Relaxed structures from a DFT study of a vacancy on an inner site of N in free-standing monolayer MoSi2N4

They can include metastable forms and reference structures, such as a clean host or a free molecule. Learned potentials proposed many of the starting structures, and made any amorphous part.

A slab (Mo36N143Si72, charge -1), relaxed in HSE06:
251
Lattice="17.2989 0 0 -8.6494 14.9813 0 0 0 23" pbc="T T F"
N 4.321 0.833 8.038
N 7.205 0.832 8.033
N 10.087 0.831 8.03
N 12.97 0.831 8.024
N 2.881 3.328 8.043
N 5.764 3.329 8.034
N 8.647 3.329 8.032
N 11.53 3.329 8.028
N 14.414 3.33 8.029
N -1.442 5.83 8.024
N 1.44 5.825 8.035
N 4.323 5.826 8.034
N 7.206 5.826 8.034
N 10.09 5.827 8.032
N 12.973 5.829 8.028
N -2.884 8.327 8.03
N -0.001 8.325 8.033
N 2.882 8.324 8.033
N 5.765 8.324 8.034
N 8.648 8.324 8.034
N 11.532 8.325 8.032
N -4.326 10.823 8.033
N -1.443 10.822 8.034
N 1.44 10.821 8.034
N 4.323 10.821 8.033
N 7.207 10.821 8.034
N 10.09 10.822 8.034
N -5.769 13.319 8.038
N -2.886 13.318 8.037
N -0.003 13.317 8.034
N 2.881 13.317 8.034
N 5.766 13.318 8.035
N 8.649 13.319 8.043
N 1.435 0.836 8.06
N 15.862 0.836 8.054
N -0.001 3.324 8.054
Si 5.762 1.664 8.539
Si 8.647 1.664 8.536
Si 11.531 1.663 8.531
Si 14.414 1.664 8.538
Si -1.442 4.163 8.538
Si 4.321 4.16 8.54
Si 7.205 4.161 8.537
Si 10.09 4.161 8.534
Si 12.974 4.162 8.532
Si -2.883 6.66 8.531
Si -0.002 6.658 8.537
Si 2.88 6.658 8.537
Si 5.764 6.659 8.537
Si 8.648 6.659 8.536
Si 11.532 6.66 8.534
Si -4.325 9.158 8.536
Si -1.443 9.157 8.536
Si 1.44 9.156 8.537
Si 4.323 9.156 8.537
Si 7.207 9.157 8.537
Si 10.09 9.158 8.537
Si -5.768 11.656 8.539
Si -2.885 11.654 8.538
Si -0.002 11.653 8.537
Si 2.882 11.653 8.537
Si 5.765 11.655 8.538
Si 8.649 11.656 8.54
Si -1.444 14.15 8.538
Si 1.44 14.149 8.536
Si -4.329 14.151 8.543
Si 4.324 14.151 8.537
Si -0.002 1.666 8.597
Si 2.878 1.664 8.556
Si 1.439 4.159 8.551
Si -7.21 14.153 8.556
Si 7.208 14.153 8.551
N -0.006 1.668 10.328
N 2.885 1.656 10.281
N 5.768 1.662 10.27
N 8.647 1.663 10.267
N 11.523 1.661 10.262
N 14.395 1.651 10.26
N -1.44 4.186 10.26
N 1.438 4.169 10.277
N 4.326 4.162 10.27
N 7.207 4.161 10.268
N 10.088 4.161 10.266
N 12.968 4.165 10.261
N -2.884 6.668 10.262
N 0 6.662 10.269
N 2.883 6.664 10.268
N 5.766 6.66 10.269
N 8.648 6.659 10.268
N 11.531 6.661 10.266
N -4.325 9.158 10.267
N -1.442 9.159 10.268
N 1.441 9.158 10.269
N 4.323 9.156 10.269
N 7.206 9.155 10.269
N 10.091 9.156 10.268
N 5.761 11.649 10.268
N -5.764 11.652 10.27
N -2.883 11.653 10.27
N -0.001 11.653 10.269
N 2.881 11.652 10.269
N 8.65 11.651 10.27
N -4.326 14.15 10.275
N -1.442 14.148 10.27
N 1.439 14.147 10.268
N 4.321 14.147 10.269
N 7.2 14.148 10.278
N -7.199 14.152 10.281
Mo 2.882 0.001 11.511
Mo 5.767 -0.001 11.504
Mo 8.648 -0.001 11.501
Mo 1.45 2.512 11.538
Mo 4.328 2.496 11.502
Mo 7.208 2.496 11.501
Mo 10.088 2.496 11.497
Mo 12.962 2.496 11.49
Mo 15.819 2.519 11.491
Mo -2.888 5.005 11.49
Mo 0.002 4.998 11.503
Mo 2.886 5.001 11.5
Mo 5.767 4.995 11.5
Mo 8.649 4.994 11.498
Mo 11.53 4.995 11.495
Mo -4.325 7.494 11.497
Mo -1.442 7.494 11.499
Mo 1.441 7.494 11.501
Mo 4.324 7.493 11.501
Mo 7.207 7.491 11.499
Mo 10.091 7.491 11.498
Mo -5.765 9.988 11.501
Mo -2.883 9.989 11.501
Mo 0 9.989 11.501
Mo 2.882 9.988 11.501
Mo 5.764 9.987 11.501
Mo 8.649 9.986 11.5
Mo -7.205 12.482 11.502
Mo -4.323 12.485 11.504
Mo -1.441 12.484 11.502
Mo 1.44 12.484 11.501
Mo 4.321 12.483 11.501
Mo 7.203 12.479 11.5
Mo 2.88 14.98 11.499
Mo 5.764 14.978 11.503
Mo 8.641 14.966 11.539
N 2.907 1.67 12.735
N 5.77 1.664 12.734
N 8.65 1.664 12.731
N 11.528 1.664 12.729
N 14.391 1.675 12.716
N -1.463 4.178 12.716
N 1.458 4.19 12.729
N 4.329 4.164 12.731
N 7.209 4.162 12.73
N 10.09 4.162 12.728
N 12.969 4.164 12.722
N -2.885 6.663 12.729
N 0 6.663 12.733
N 2.883 6.664 12.733
N 5.767 6.659 12.731
N 8.65 6.658 12.729
N 11.532 6.659 12.728
N -4.324 9.155 12.731
N -1.441 9.157 12.732
N 1.441 9.157 12.733
N 4.323 9.156 12.733
N 7.207 9.154 12.731
N 10.091 9.154 12.73
N -5.763 11.649 12.734
N 5.762 11.649 12.733
N 8.649 11.647 12.731
N -2.881 11.651 12.734
N 0 11.652 12.733
N 2.881 11.652 12.733
N -7.201 14.125 12.735
N -4.322 14.147 12.739
N -1.44 14.148 12.734
N 1.44 14.148 12.732
N 4.321 14.147 12.733
N 7.192 14.121 12.729
Si 0.041 1.64 14.07
Si 14.437 1.665 14.443
Si -1.431 4.142 14.442
Si 2.878 1.661 14.464
Si 5.765 1.663 14.467
Si 8.653 1.663 14.464
Si 11.544 1.663 14.462
Si 1.437 4.146 14.453
Si 4.323 4.159 14.463
Si 7.209 4.16 14.462
Si 10.095 4.16 14.46
Si 12.98 4.158 14.454
Si -2.876 6.65 14.462
Si 0.001 6.649 14.465
Si 2.879 6.652 14.467
Si 5.765 6.657 14.463
Si 8.651 6.658 14.461
Si 11.536 6.656 14.46
Si -4.321 9.152 14.464
Si -1.439 9.151 14.464
Si 1.442 9.153 14.466
Si 4.324 9.155 14.465
Si 7.208 9.156 14.463
Si 10.093 9.155 14.462
Si -5.765 11.654 14.467
Si -2.881 11.651 14.466
Si 0.002 11.651 14.466
Si 2.885 11.653 14.466
Si 5.77 11.659 14.467
Si 8.651 11.655 14.463
Si -4.325 14.149 14.471
Si -1.44 14.148 14.466
Si 1.446 14.149 14.465
Si -7.207 14.155 14.464
Si 4.333 14.152 14.465
Si 7.219 14.16 14.453
N 15.908 0.859 14.843
N 0.002 3.272 14.842
N 1.425 0.842 14.894
N 4.328 0.831 14.976
N 7.212 0.832 14.968
N 10.097 0.832 14.966
N 12.988 0.835 14.965
N 2.887 3.328 14.965
N 5.769 3.329 14.967
N 8.652 3.329 14.965
N 11.536 3.329 14.961
N 14.418 3.328 14.954
N -1.437 5.813 14.964
N 1.44 5.817 14.973
N 4.326 5.825 14.966
N 7.209 5.826 14.965
N 10.093 5.825 14.963
N 12.976 5.823 14.961
N -2.88 8.317 14.966
N 0.001 8.319 14.968
N 2.883 8.321 14.968
N 5.767 8.323 14.966
N 8.65 8.322 14.965
N 11.534 8.321 14.965
N -4.322 10.817 14.968
N -1.439 10.817 14.968
N 1.443 10.819 14.968
N 4.327 10.821 14.968
N 7.209 10.819 14.966
N 10.093 10.818 14.967
N -5.763 13.315 14.976
N -2.88 13.315 14.971
N 0.003 13.316 14.968
N 2.887 13.318 14.968
N 5.773 13.323 14.973
N 8.652 13.314 14.965

A slab (Mo36N143Si72, charge -2, net moment 1 μB), relaxed in r2SCAN+rVV10:
251
Lattice="17.3378 0 0 -8.6689 15.015 0 0 0 23" pbc="T T F"
N 1.438 0.842 8.05
N 4.335 0.834 8.011
N 7.226 0.832 8.008
N 10.113 0.832 8.009
N 13.004 0.834 8.013
N 0.001 3.33 8.049
N 2.889 3.338 8.022
N 5.781 3.336 8.009
N 8.669 3.335 8.01
N 11.558 3.336 8.011
N 14.45 3.337 8.024
N -1.444 5.839 8.012
N 1.445 5.84 8.01
N 4.335 5.841 8.009
N 7.224 5.84 8.01
N 10.114 5.839 8.011
N 13.003 5.84 8.01
N -2.889 8.343 8.01
N 0 8.342 8.012
N 2.889 8.344 8.009
N 5.779 8.344 8.01
N 8.669 8.343 8.011
N 11.559 8.343 8.01
N -4.334 10.846 8.01
N -1.445 10.844 8.011
N 1.444 10.845 8.011
N 4.333 10.846 8.01
N 7.224 10.847 8.012
N 10.114 10.846 8.012
N -5.78 13.35 8.013
N -2.889 13.347 8.012
N 0 13.345 8.01
N 2.889 13.347 8.012
N 5.78 13.35 8.014
N 8.669 13.351 8.023
N 15.901 0.841 8.051
Si 2.888 1.67 8.542
Si 5.778 1.666 8.518
Si 8.669 1.666 8.519
Si 11.56 1.666 8.52
Si 14.451 1.669 8.543
Si -1.441 4.169 8.548
Si 1.443 4.17 8.546
Si 4.332 4.17 8.521
Si 7.223 4.169 8.519
Si 10.115 4.169 8.519
Si 13.006 4.169 8.523
Si -2.886 6.672 8.52
Si 0 6.67 8.524
Si 2.887 6.673 8.518
Si 5.777 6.674 8.519
Si 8.669 6.674 8.519
Si 11.56 6.674 8.519
Si -4.333 9.177 8.519
Si -1.444 9.175 8.521
Si 1.444 9.176 8.52
Si 4.333 9.178 8.519
Si 7.223 9.179 8.52
Si 10.114 9.179 8.52
Si -5.779 11.684 8.521
Si -2.89 11.679 8.521
Si 0 11.678 8.52
Si 2.889 11.679 8.521
Si 5.779 11.683 8.521
Si 8.669 11.685 8.524
Si -7.225 14.187 8.546
Si -4.337 14.183 8.524
Si -1.445 14.18 8.52
Si 1.445 14.18 8.52
Si 4.336 14.183 8.525
Si 7.225 14.187 8.544
Si 0.001 1.672 8.61
N 5.791 1.663 10.246
N 8.669 1.665 10.248
N 11.548 1.663 10.248
N 4.342 4.174 10.247
N 7.228 4.17 10.247
N 10.111 4.17 10.248
N 12.998 4.172 10.249
N -2.89 6.679 10.248
N 2.891 6.682 10.246
N 5.78 6.677 10.247
N 8.669 6.675 10.248
N 11.558 6.676 10.248
N -4.333 9.178 10.248
N 1.443 9.179 10.25
N 4.333 9.179 10.248
N 7.223 9.177 10.248
N 10.115 9.177 10.248
N -5.774 11.678 10.249
N 5.773 11.677 10.25
N -1.442 14.177 10.249
N 1.441 14.177 10.25
N 0.001 1.671 10.339
N 2.912 1.653 10.261
N 14.429 1.655 10.262
N -1.436 4.186 10.264
N 1.438 4.193 10.262
N 0 6.676 10.253
N -1.444 9.178 10.25
N -2.887 11.678 10.25
N 0 11.678 10.25
N 2.886 11.678 10.251
N 8.668 11.678 10.25
N -7.211 14.184 10.263
N -4.329 14.178 10.253
N 4.327 14.177 10.253
N 7.21 14.181 10.262
Mo 2.9 0.002 11.505
Mo 14.435 -0.001 11.507
Mo 1.486 2.505 11.54
Mo 4.352 2.5 11.491
Mo 7.228 2.5 11.494
Mo 10.11 2.5 11.495
Mo 12.988 2.498 11.494
Mo 15.855 2.491 11.546
Mo -2.893 5.01 11.491
Mo 0.002 5.006 11.503
Mo 2.895 5.015 11.489
Mo 5.783 5.007 11.491
Mo 8.669 5.005 11.492
Mo 11.556 5.006 11.492
Mo -4.334 7.51 11.494
Mo -1.443 7.51 11.496
Mo 1.443 7.511 11.496
Mo 4.335 7.511 11.494
Mo 7.224 7.509 11.492
Mo 10.114 7.509 11.493
Mo -5.777 10.011 11.494
Mo -2.889 10.01 11.496
Mo 0 10.011 11.497
Mo 2.888 10.011 11.496
Mo 5.777 10.011 11.495
Mo 8.669 10.011 11.493
Mo -7.221 12.511 11.494
Mo -4.33 12.512 11.497
Mo -1.443 12.511 11.497
Mo 1.442 12.511 11.497
Mo 4.329 12.511 11.498
Mo 7.218 12.51 11.495
Mo -2.884 15.011 11.497
Mo 0 15.012 11.496
Mo 2.883 15.01 11.498
Mo 8.66 15.002 11.551
N 2.949 1.668 12.737
N 5.79 1.665 12.742
N 8.669 1.666 12.741
N 11.547 1.665 12.744
N 14.391 1.664 12.744
N -1.475 4.199 12.732
N 1.478 4.207 12.73
N 4.343 4.175 12.733
N 7.227 4.171 12.737
N 10.111 4.171 12.738
N 12.996 4.174 12.735
N -2.892 6.679 12.74
N 0 6.678 12.744
N 2.892 6.681 12.74
N 5.781 6.676 12.737
N 8.669 6.674 12.737
N 11.557 6.675 12.737
N -4.334 9.177 12.74
N -1.445 9.178 12.742
N 1.444 9.178 12.743
N 4.333 9.177 12.741
N 7.224 9.176 12.738
N 10.114 9.176 12.737
N -5.776 11.676 12.741
N -2.887 11.677 12.743
N -0.001 11.677 12.744
N 2.885 11.676 12.743
N 5.774 11.675 12.743
N 8.669 11.674 12.737
N -7.212 14.149 12.739
N 7.204 14.147 12.744
N -4.326 14.176 12.747
N -1.442 14.177 12.743
N 1.441 14.177 12.744
N 4.324 14.175 12.749
Si 0.006 1.697 13.88
Si 2.858 1.663 14.459
Si 5.767 1.664 14.475
Si 8.668 1.665 14.473
Si 11.569 1.664 14.476
Si 14.479 1.66 14.467
Si -1.434 4.149 14.456
Si 1.433 4.149 14.452
Si 4.326 4.165 14.464
Si 7.221 4.168 14.468
Si 10.116 4.167 14.468
Si 13.01 4.164 14.466
Si -2.884 6.665 14.471
Si 0 6.661 14.476
Si 2.882 6.665 14.472
Si 5.776 6.671 14.467
Si 8.668 6.673 14.467
Si 11.561 6.671 14.468
Si -4.334 9.176 14.471
Si -1.444 9.172 14.473
Si 1.443 9.172 14.474
Si 4.332 9.176 14.472
Si 7.223 9.179 14.468
Si 10.114 9.179 14.468
Si -5.783 11.688 14.473
Si -2.892 11.679 14.474
Si -0.001 11.677 14.475
Si 2.89 11.679 14.475
Si 5.781 11.689 14.475
Si 8.668 11.688 14.468
Si -7.236 14.206 14.468
Si -4.344 14.186 14.479
Si -1.448 14.18 14.475
Si 1.446 14.179 14.476
Si 4.341 14.185 14.483
Si 7.233 14.209 14.473
N 1.396 0.857 14.848
N -0.001 3.295 14.839
N 15.942 0.859 14.858
N 4.328 0.834 14.988
N 7.222 0.833 14.98
N 10.114 0.833 14.981
N 13.007 0.833 14.992
N 2.891 3.336 14.968
N 5.779 3.336 14.974
N 8.668 3.336 14.976
N 11.558 3.336 14.975
N 14.445 3.335 14.971
N -1.445 5.832 14.981
N 1.444 5.833 14.982
N 4.335 5.838 14.973
N 7.224 5.838 14.973
N 10.113 5.838 14.974
N 13.002 5.838 14.974
N -2.89 8.34 14.978
N -0.001 8.339 14.981
N 2.889 8.34 14.979
N 5.779 8.341 14.975
N 8.668 8.341 14.974
N 11.558 8.341 14.975
N -4.336 10.844 14.978
N -1.446 10.842 14.981
N 1.444 10.842 14.981
N 4.334 10.844 14.979
N 7.224 10.844 14.975
N 10.112 10.844 14.975
N -2.891 13.345 14.982
N -0.001 13.345 14.982
N 2.888 13.345 14.984
N 5.782 13.349 14.989
N 8.667 13.344 14.974
N -5.784 13.35 14.985

A slab (Mo36N143Si72, charge -2, net moment 3 μB), relaxed in r2SCAN+rVV10:
251
Lattice="17.3378 0 0 -8.6689 15.015 0 0 0 23" pbc="T T F"
N 1.439 0.838 8.042
N 4.333 0.834 8.016
N 7.224 0.834 8.015
N 10.114 0.834 8.014
N 13.004 0.835 8.016
N 15.899 0.838 8.041
N 0 3.33 8.04
N 2.889 3.337 8.02
N 5.779 3.337 8.015
N 8.669 3.336 8.015
N 11.558 3.337 8.015
N 14.449 3.337 8.02
N -1.444 5.839 8.016
N 1.444 5.839 8.016
N 4.334 5.84 8.014
N 7.224 5.84 8.015
N 10.114 5.84 8.015
N 13.004 5.84 8.014
N -2.889 8.343 8.014
N 0 8.341 8.017
N 2.889 8.343 8.014
N 5.779 8.342 8.015
N 8.669 8.342 8.015
N 11.559 8.342 8.015
N -4.334 10.845 8.015
N -1.445 10.845 8.016
N 1.445 10.845 8.016
N 4.334 10.845 8.015
N 7.224 10.845 8.015
N 10.114 10.845 8.015
N -5.78 13.348 8.017
N -2.89 13.347 8.017
N 0 13.347 8.016
N 2.89 13.347 8.017
N 5.78 13.348 8.016
N 8.669 13.348 8.022
Si 2.887 1.669 8.538
Si 5.778 1.668 8.526
Si 8.669 1.668 8.525
Si 11.56 1.668 8.526
Si 14.451 1.668 8.537
Si -1.443 4.169 8.538
Si 1.443 4.169 8.538
Si 4.333 4.17 8.526
Si 7.223 4.17 8.525
Si 10.114 4.17 8.525
Si 13.005 4.17 8.526
Si -2.888 6.673 8.525
Si 0 6.671 8.529
Si 2.888 6.673 8.524
Si 5.778 6.674 8.525
Si 8.669 6.674 8.525
Si 11.56 6.674 8.525
Si -4.334 9.177 8.526
Si -1.444 9.176 8.526
Si 1.444 9.176 8.526
Si 4.334 9.177 8.525
Si 7.224 9.177 8.526
Si 10.114 9.177 8.526
Si -5.779 11.681 8.526
Si -2.89 11.679 8.527
Si 0 11.679 8.527
Si 2.89 11.679 8.527
Si 5.779 11.681 8.525
Si 8.669 11.681 8.527
Si -7.225 14.184 8.541
Si -4.337 14.182 8.529
Si -1.445 14.181 8.527
Si 1.445 14.181 8.527
Si 4.337 14.182 8.529
Si 7.225 14.184 8.54
Si 0 1.669 8.588
N 0 1.669 10.319
N 2.897 1.662 10.259
N 5.782 1.667 10.253
N 8.669 1.666 10.254
N 11.556 1.667 10.253
N 14.441 1.661 10.259
N -1.44 4.18 10.259
N 1.439 4.18 10.259
N 4.336 4.171 10.253
N 7.226 4.172 10.253
N 10.111 4.171 10.253
N 13.002 4.171 10.253
N -2.891 6.679 10.252
N 0 6.672 10.257
N 2.89 6.68 10.252
N 5.778 6.675 10.253
N 8.669 6.672 10.253
N 11.56 6.675 10.253
N -4.333 9.175 10.254
N -1.443 9.178 10.255
N 1.443 9.177 10.255
N 4.333 9.175 10.253
N 7.224 9.177 10.253
N 10.113 9.176 10.253
N -5.774 11.678 10.253
N -2.89 11.679 10.255
N 0 11.677 10.255
N 2.89 11.68 10.255
N 5.774 11.678 10.253
N 8.669 11.675 10.253
N -7.216 14.182 10.262
N -4.334 14.179 10.257
N -1.443 14.181 10.255
N 1.443 14.181 10.255
N 4.334 14.179 10.257
N 7.216 14.182 10.262
Mo 2.891 0.002 11.504
Mo 8.669 0 11.498
Mo 14.447 0.002 11.504
Mo 1.464 2.511 11.527
Mo 4.34 2.503 11.496
Mo 7.225 2.502 11.497
Mo 10.112 2.502 11.497
Mo 12.997 2.503 11.495
Mo 15.873 2.511 11.528
Mo -2.892 5.012 11.495
Mo 0 5.004 11.504
Mo 2.892 5.012 11.495
Mo 5.78 5.006 11.496
Mo 8.669 5.005 11.496
Mo 11.558 5.006 11.496
Mo -4.334 7.509 11.497
Mo -1.445 7.509 11.499
Mo 1.445 7.509 11.499
Mo 4.334 7.509 11.497
Mo 7.224 7.508 11.496
Mo 10.114 7.508 11.496
Mo -5.778 10.01 11.497
Mo -2.889 10.01 11.498
Mo 0 10.01 11.499
Mo 2.889 10.01 11.498
Mo 5.778 10.01 11.497
Mo 8.669 10.009 11.496
Mo -7.221 12.508 11.496
Mo -4.333 12.513 11.499
Mo -1.444 12.513 11.499
Mo 1.444 12.513 11.499
Mo 4.333 12.513 11.499
Mo 7.221 12.508 11.495
Mo -2.889 15.013 11.499
Mo 2.889 15.013 11.499
Mo 8.67 15 11.53
N 2.92 1.675 12.739
N 5.781 1.668 12.742
N 8.669 1.666 12.741
N 11.556 1.668 12.742
N 14.417 1.675 12.739
N -1.463 4.192 12.738
N 1.462 4.191 12.738
N 4.339 4.173 12.738
N 7.226 4.172 12.739
N 10.111 4.172 12.739
N 13 4.173 12.738
N -2.892 6.678 12.742
N 0 6.675 12.745
N 2.892 6.678 12.742
N 5.778 6.675 12.739
N 8.669 6.672 12.739
N 11.56 6.675 12.739
N -4.333 9.175 12.741
N -1.443 9.178 12.743
N 1.443 9.178 12.743
N 4.334 9.175 12.741
N 7.225 9.176 12.739
N 10.113 9.176 12.739
N -5.776 11.677 12.742
N -2.89 11.679 12.742
N 0 11.677 12.742
N 2.89 11.679 12.742
N 5.775 11.677 12.742
N 8.669 11.672 12.739
N -7.216 14.154 12.737
N -4.332 14.179 12.746
N -1.442 14.181 12.743
N 1.442 14.181 12.743
N 4.332 14.179 12.746
N 7.216 14.155 12.737
Si -0.001 1.668 14.054
Si 2.875 1.668 14.463
Si 5.772 1.667 14.472
Si 8.669 1.668 14.47
Si 11.565 1.667 14.472
Si 14.462 1.668 14.463
Si -1.437 4.157 14.462
Si 1.437 4.158 14.462
Si 4.33 4.169 14.467
Si 7.223 4.17 14.468
Si 10.115 4.17 14.468
Si 13.007 4.169 14.467
Si -2.885 6.668 14.472
Si 0 6.666 14.474
Si 2.885 6.668 14.472
Si 5.777 6.673 14.468
Si 8.669 6.673 14.467
Si 11.56 6.673 14.468
Si -4.334 9.177 14.47
Si -1.444 9.174 14.472
Si 1.444 9.174 14.471
Si 4.334 9.176 14.47
Si 7.224 9.178 14.468
Si 10.114 9.178 14.468
Si -5.782 11.685 14.472
Si -2.891 11.68 14.471
Si 0 11.678 14.471
Si 2.89 11.68 14.471
Si 5.781 11.685 14.472
Si 8.669 11.683 14.468
Si -7.232 14.194 14.461
Si -4.34 14.184 14.475
Si -1.447 14.181 14.471
Si 1.446 14.181 14.471
Si 4.34 14.184 14.475
Si 7.231 14.194 14.461
N 1.406 0.857 14.872
N 15.931 0.857 14.873
N 0 3.292 14.872
N 4.328 0.836 14.986
N 7.223 0.835 14.98
N 10.115 0.835 14.98
N 13.009 0.835 14.986
N 2.89 3.338 14.975
N 5.779 3.337 14.978
N 8.669 3.337 14.978
N 11.559 3.337 14.977
N 14.447 3.337 14.975
N -1.443 5.833 14.985
N 1.443 5.833 14.985
N 4.335 5.839 14.978
N 7.224 5.839 14.977
N 10.114 5.839 14.977
N 13.003 5.839 14.978
N -2.889 8.341 14.98
N 0 8.34 14.982
N 2.889 8.341 14.98
N 5.779 8.342 14.978
N 8.669 8.342 14.976
N 11.558 8.342 14.978
N -4.335 10.845 14.98
N -1.445 10.844 14.98
N 1.445 10.844 14.98
N 4.335 10.845 14.98
N 7.224 10.845 14.978
N 10.113 10.845 14.978
N -2.891 13.347 14.982
N 0 13.347 14.98
N 2.89 13.347 14.982
N 8.669 13.346 14.974
N -5.784 13.352 14.985
N 5.783 13.352 14.985
